Relaxed structures: I4/mmm Bi2O2Te(103) on F-43m GaAs(110)

2 cells of Bi2O2Te(103) on 3 of GaAs(110), with [010] along [1-10]; the film is strained by +0.4% and −2.8% in the plane and +1.2% along its normal. The learned potential PET-MAD placed the film on the substrate, for up to three pairs of terminations. DFT then relaxed up to 6 Å on each side of the interface, with the rest of the substrate held and the rest of the film rigid, and the same atoms of each slab alone.

The interface (36 As, 32 Bi, 36 Ga, 32 O and 16 Te atoms), relaxed in r2SCAN+rVV10:
152
Lattice="3.9949 0 0 0 16.9491 0 0 0 60.48" pbc="T T F"
As 3.987 1.229 7.138
As 3.987 6.878 7.138
As 3.987 12.528 7.138
Ga 1.99 2.421 7.807
Ga 1.99 8.071 7.807
Ga 1.99 13.72 7.807
Ga 3.994 0.015 9.292
Ga 3.994 5.665 9.292
Ga 3.994 11.314 9.292
As 1.995 4.246 9.392
As 1.995 9.896 9.392
As 1.995 15.546 9.392
As 3.994 1.387 11.358
Ga 1.997 2.811 11.389
As 3.994 7.037 11.358
Ga 1.997 8.46 11.389
As 3.994 12.687 11.358
Ga 1.997 14.11 11.389
Ga 0 0 13.371
As 1.998 4.237 13.371
Ga 0 5.65 13.371
As 1.998 9.887 13.371
Ga 0 11.299 13.371
As 1.998 15.537 13.371
As 0 1.412 15.368
Ga 1.998 2.825 15.368
As 0 7.062 15.368
Ga 1.998 8.475 15.368
As 0 12.712 15.368
Ga 1.998 14.124 15.368
Ga 0 0 17.366
As 1.998 4.237 17.366
Ga 0 5.65 17.366
As 1.998 9.887 17.366
Ga 0 11.299 17.366
As 1.998 15.537 17.366
As 0 1.412 19.363
Ga 1.998 2.825 19.363
As 0 7.062 19.363
Ga 1.998 8.475 19.363
As 0 12.712 19.363
Ga 1.998 14.124 19.363
Ga 0 0 21.361
As 1.998 4.237 21.361
Ga 0 5.65 21.361
As 1.998 9.887 21.361
Ga 0 11.299 21.361
As 1.998 15.537 21.361
As 0 1.412 23.358
Ga 1.998 2.825 23.358
As 0 7.062 23.358
Ga 1.998 8.475 23.358
As 0 12.712 23.358
Ga 1.998 14.124 23.358
As 1.999 9.874 25.301
Ga 0.001 11.229 25.273
As 1.999 15.585 25.32
Ga 0.001 0.048 25.419
As 1.999 4.214 25.416
Ga 0.002 5.656 25.387
Ga 1.998 13.951 27.102
As 0.001 12.63 27.221
As 0.002 7.16 27.321
Ga 2 8.558 27.339
As 0.004 1.393 27.532
Ga 2.001 2.809 27.467
As 2.003 15.26 29.099
As 2.004 4.529 29.232
Ga 0 11.288 29.246
Ga 0.006 16.547 29.242
As 1.997 9.9 29.354
Ga 0.006 5.982 29.455
O 0.006 16.442 31.168
Te 0.007 12.655 31.652
Te 2.008 3.953 31.808
Bi 2.007 14.984 31.84
O 2.009 7.585 31.884
Bi 0.011 6.565 32.198
Bi 0.01 1.361 32.349
Bi 2.008 9.651 32.315
O 2.008 0.528 33.069
O 0.011 8.99 33.106
O 0.009 1.659 34.57
O 2.009 10.128 34.668
Te 0.01 14.965 35.102
Bi 2.007 12.391 35.223
Bi 2.007 0.728 35.301
Bi 0.011 3.977 35.253
Te 2.008 6.451 35.344
Bi 0.012 9.242 35.36
O 2.009 3 35.991
O 0.009 11.493 35.992
O 0.011 4.261 37.445
O 2.008 12.736 37.445
Bi 0.009 6.495 38.08
Bi 2.006 14.969 38.08
Te 0.011 0.689 38.185
Te 2.008 9.164 38.185
Bi 2.008 3.397 38.282
Bi 0.01 11.872 38.282
O 2.006 5.61 38.922
O 0.009 14.085 38.922
O 0.011 6.912 40.38
O 2.008 15.387 40.38
Bi 2.006 0.671 41.014
Bi 0.009 9.146 41.014
Te 0.011 3.341 41.119
Te 2.008 11.815 41.119
Bi 2.008 6.049 41.217
Bi 0.01 14.523 41.217
O 2.006 8.261 41.857
O 0.009 16.736 41.857
O 2.008 1.089 43.315
O 0.011 9.564 43.315
Bi 2.006 3.323 43.949
Bi 0.009 11.797 43.949
Te 0.011 5.992 44.054
Te 2.008 14.466 44.054
Bi 0.01 0.225 44.151
Bi 2.008 8.7 44.151
O 0.009 2.438 44.791
O 2.006 10.913 44.791
O 2.008 3.74 46.249
O 0.011 12.215 46.249
Bi 2.006 5.974 46.883
Bi 0.009 14.449 46.883
Te 2.008 0.169 46.989
Te 0.011 8.643 46.989
Bi 0.01 2.877 47.086
Bi 2.008 11.351 47.086
O 0.009 5.09 47.726
O 2.006 13.564 47.726
O 2.007 6.439 49.155
O 0.009 14.914 49.155
Bi 0.009 0.153 49.701
Bi 2.006 8.627 49.701
Te 2.015 2.857 49.914
Te 0.018 11.331 49.914
Bi 0.015 5.54 50.113
Bi 2.013 14.014 50.113
O 0.008 7.813 50.607
O 2.006 16.287 50.607
O 0.003 0.545 52.027
O 2.001 9.02 52.027
Bi 3.977 2.712 52.595
Bi 1.979 11.187 52.595
Te 2.003 5.55 52.745
Te 0.006 14.024 52.745
Bi 0.002 8.161 52.82
Bi 2 16.636 52.82
O 1.999 1.862 53.36
O 0.002 10.336 53.36

The strained slab of I4/mmm Bi2O2Te(103) alone (32 Bi, 32 O and 16 Te atoms), relaxed in r2SCAN+rVV10:
80
Lattice="3.9949 0 0 0 16.9491 0 0 0 35.84" pbc="T T F"
O 2.052 7.483 7.088
O 0.055 15.958 7.09
Bi 0.065 1.201 7.682
Bi 2.062 9.675 7.68
Te 2.03 3.769 7.762
Te 0.033 12.242 7.762
Bi 0.221 6.636 7.885
Bi 2.22 15.109 7.886
O 2.04 0.316 8.492
O 0.043 8.792 8.492
O 0.025 1.538 9.89
O 2.022 10.011 9.888
Bi 0.012 3.808 10.409
Bi 2.009 12.282 10.409
Te 1.948 6.492 10.565
Te 3.945 14.966 10.566
Bi 2.026 0.728 10.786
Bi 0.029 9.203 10.786
O 2.014 2.912 11.352
O 0.017 11.386 11.352
O 0.011 4.251 12.791
O 2.008 12.725 12.791
Bi 0.009 6.484 13.425
Bi 2.006 14.959 13.425
Te 0.011 0.679 13.53
Te 2.008 9.153 13.53
Bi 2.008 3.387 13.628
Bi 0.01 11.861 13.628
O 2.006 5.6 14.268
O 0.009 14.075 14.268
O 0.011 6.902 15.726
O 2.008 15.377 15.726
Bi 2.006 0.661 16.36
Bi 0.009 9.136 16.36
Te 0.011 3.33 16.465
Te 2.008 11.805 16.465
Bi 2.008 6.038 16.562
Bi 0.01 14.513 16.562
O 2.006 8.251 17.203
O 0.009 16.726 17.203
O 2.008 1.079 18.66
O 0.011 9.553 18.66
Bi 2.006 3.312 19.294
Bi 0.009 11.787 19.294
Te 0.011 5.982 19.4
Te 2.008 14.456 19.4
Bi 0.01 0.215 19.497
Bi 2.008 8.69 19.497
O 0.009 2.428 20.137
O 2.006 10.903 20.137
O 2.008 3.73 21.595
O 0.011 12.205 21.595
Bi 2.006 5.964 22.229
Bi 0.009 14.438 22.229
Te 2.008 0.159 22.334
Te 0.011 8.633 22.334
Bi 0.01 2.867 22.431
Bi 2.008 11.341 22.431
O 0.009 5.08 23.072
O 2.006 13.554 23.072
O 2.007 6.429 24.501
O 0.009 14.903 24.501
Bi 0.009 0.143 25.046
Bi 2.006 8.617 25.046
Te 2.015 2.847 25.259
Te 0.018 11.321 25.259
Bi 0.015 5.53 25.458
Bi 2.013 14.004 25.458
O 0.008 7.803 25.953
O 2.006 16.277 25.953
O 0.003 0.535 27.373
O 2.001 9.01 27.373
Bi 3.977 2.702 27.941
Bi 1.979 11.177 27.941
Te 2.003 5.539 28.09
Te 0.006 14.014 28.09
Bi 0.002 8.151 28.165
Bi 2 16.626 28.165
O 1.999 1.851 28.706
O 0.002 10.326 28.706
